Relaxed surfaces of ScTi2N2 (C2/m)

Miller indices refer to the conventional cell with roughly a = 9.8 Å, b = 4.3 Å, c = 6.2 Å, beta = 108.4°. A slab's termination, or an adsorbate's site, needn't be the most stable one. Unless it was free, the lattice is the bulk crystal's, which may come from another functional.

A (101) slab (20 N, 10 Sc and 20 Ti atoms), relaxed in r2SCAN:
50
Lattice="4.3665 0 0 0 13.3886 0 0 0 23.3185" pbc="T T F"
N 0 12.335 7.409
N 2.183 5.561 7.479
N 0 7.803 7.515
Sc 0 10.037 7.508
N 2.183 10.121 7.494
Ti 0 0.941 7.563
Ti 2.183 3.603 7.591
Sc 2.183 7.797 7.57
Ti 2.183 12.089 7.615
Ti 0 5.83 7.795
N 0 1.136 9.515
Sc 2.183 1.137 9.546
N 2.183 3.383 9.504
Ti 0 3.226 9.559
Ti 2.183 5.482 9.597
Ti 0 7.946 9.626
N 0 10.017 9.632
N 2.183 12.245 9.611
Ti 2.183 10.185 9.663
Sc 0 12.252 9.657
Ti 0 1.261 11.628
Sc 0 5.582 11.649
N 2.183 5.61 11.648
N 0 7.815 11.618
N 2.183 1.12 11.701
N 0 3.325 11.671
Sc 2.183 3.353 11.67
Ti 2.183 7.674 11.69
Ti 0 9.883 11.658
Ti 2.183 12.44 11.661
Ti 2.183 0.989 13.692
Ti 0 3.453 13.721
N 0 10.079 13.707
Sc 2.183 10.072 13.661
Ti 0 12.138 13.655
N 2.183 12.307 13.686
N 0 5.552 13.814
Ti 2.183 5.709 13.76
Sc 0 7.798 13.773
N 2.183 7.799 13.804
Ti 2.183 3.105 15.523
Sc 0 1.138 15.749
Ti 0 5.332 15.728
Ti 0 10.235 15.704
N 2.183 1.132 15.804
N 0 3.374 15.84
Ti 2.183 7.994 15.756
N 0 12.203 15.824
Sc 2.183 12.286 15.81
N 2.183 9.989 15.909

A (201) slab (16 N, 8 Sc and 16 Ti atoms), relaxed in r2SCAN:
40
Lattice="4.3665 0 0 -2.1832 9.173 0 0 0 26.4215" pbc="T T F"
Ti 2.183 4.864 7.531
N 2.183 6.685 7.882
Ti 0 6.777 8.284
N 0 8.78 8.451
Sc 2.183 8.769 8.491
Sc 2.183 1.733 8.894
N 0 1.811 8.93
N 2.183 3.956 9.265
Ti 0 3.789 9.354
Ti 2.183 6.022 9.923
Ti 0 8.449 10.521
N 2.183 1.298 10.982
Ti 0 1.465 11.034
N 0 3.472 11.415
Sc 2.183 3.485 11.439
Sc 0 5.681 11.907
N 2.183 5.699 11.93
Ti 2.183 7.713 12.431
N 0 7.872 12.424
Ti 2.183 0.715 12.94
Ti 0 3.153 13.482
N 0 5.17 13.997
Ti 2.183 5.329 13.991
N 2.183 7.343 14.491
Sc 0 7.36 14.514
Sc 0 0.383 14.983
N 2.183 0.396 15.006
Ti 2.183 2.403 15.387
N 0 2.571 15.439
Ti 0 4.593 15.9
Ti 2.183 7.02 16.498
Ti 2.183 0.08 17.067
N 2.183 9.086 17.157
Sc 0 2.135 17.527
N 2.183 2.057 17.491
Sc 2.183 4.273 17.93
N 0 4.261 17.971
Ti 0 6.265 18.138
N 2.183 6.356 18.54
Ti 2.183 8.178 18.89
